Relaxed structures: BaTiPt

Films of BaTiPt were cut with (100) or (101) faces. Each has the bulk's composition, and bare surfaces. Indices refer to the conventional cell of the ordered crystal (P4/nmm). The in-plane lattice was held at the bulk's, and all atoms relaxed.

The (100) surface of BaTiPt (P4/nmm), 11.3 Å film, relaxed in r2SCAN:
15
Lattice="4.5495 0 0 0 7.7176 0 0 0 22.058" pbc="T T F"
Ba 2.275 2.568 6.07
Pt 2.275 6.537 6.725
Ti 0 7.686 6.659
Ba 0 4.934 8.676
Ti 2.275 0.099 8.795
Pt 0 1.276 8.765
Ti 0 0.047 11.029
Ba 2.275 2.805 11.029
Pt 2.275 6.552 11.029
Ti 2.275 0.099 13.263
Pt 0 1.276 13.293
Ba 0 4.934 13.382
Pt 2.275 6.537 15.333
Ti 0 7.686 15.399
Ba 2.275 2.568 15.988

The (100) surface of BaTiPt (P4/nmm), 11.3 Å film, relaxed in PBEsol:
15
Lattice="4.529 0 0 0 7.3339 0 0 0 22.058" pbc="T T F"
Ba 2.265 2.548 6.128
Ti 0 7.241 6.647
Pt 2.265 6.114 6.744
Pt 0 1.239 8.736
Ba 0 4.656 8.73
Ti 2.265 0.093 8.786
Ti 0 0.084 11.029
Ba 2.265 2.747 11.029
Pt 2.265 6.225 11.029
Ti 2.265 0.093 13.272
Pt 0 1.239 13.322
Ba 0 4.656 13.328
Pt 2.265 6.114 15.314
Ti 0 7.241 15.411
Ba 2.265 2.548 15.93

The (101) surface of BaTiPt (P4/nmm), 11.6 Å film, relaxed in r2SCAN:
18
Lattice="8.9569 0 0 0 4.5495 0 0 0 23.8655" pbc="T T F"
Pt 6.969 0 6.816
Ba 4.508 2.275 7.267
Ti 7.89 2.275 7.453
Ba 1.197 0 8.307
Ti 6.531 0 9.195
Pt 7.492 2.275 9.878
Pt 4.223 0 10.3
Ti 5.185 2.275 10.98
Ba 1.672 2.275 11.369
Ba 7.59 0 12.497
Ti 4.077 0 12.886
Pt 5.039 2.275 13.566
Pt 1.77 0 13.987
Ti 2.731 2.275 14.671
Ba 8.066 2.275 15.559
Ti 1.372 0 16.413
Ba 4.754 0 16.599
Pt 2.293 2.275 17.05

The (101) surface of BaTiPt (P4/nmm), 11.6 Å film, relaxed in PBEsol:
18
Lattice="8.6196 0 0 0 4.529 0 0 0 23.8655" pbc="T T F"
Pt 6.757 0 6.806
Ba 4.36 2.265 7.3
Ti 7.677 2.265 7.42
Ba 1.239 0 8.409
Ti 6.321 0 9.174
Pt 7.269 2.265 9.841
Pt 4.052 0 10.313
Ti 5.005 2.265 10.975
Ba 1.594 2.265 11.416
Ba 7.319 0 12.45
Ti 3.908 0 12.891
Pt 4.861 2.265 13.552
Pt 1.644 0 14.024
Ti 2.592 2.265 14.691
Ba 7.674 2.265 15.456
Ti 1.236 0 16.446
Ba 4.553 0 16.566
Pt 2.156 2.265 17.059
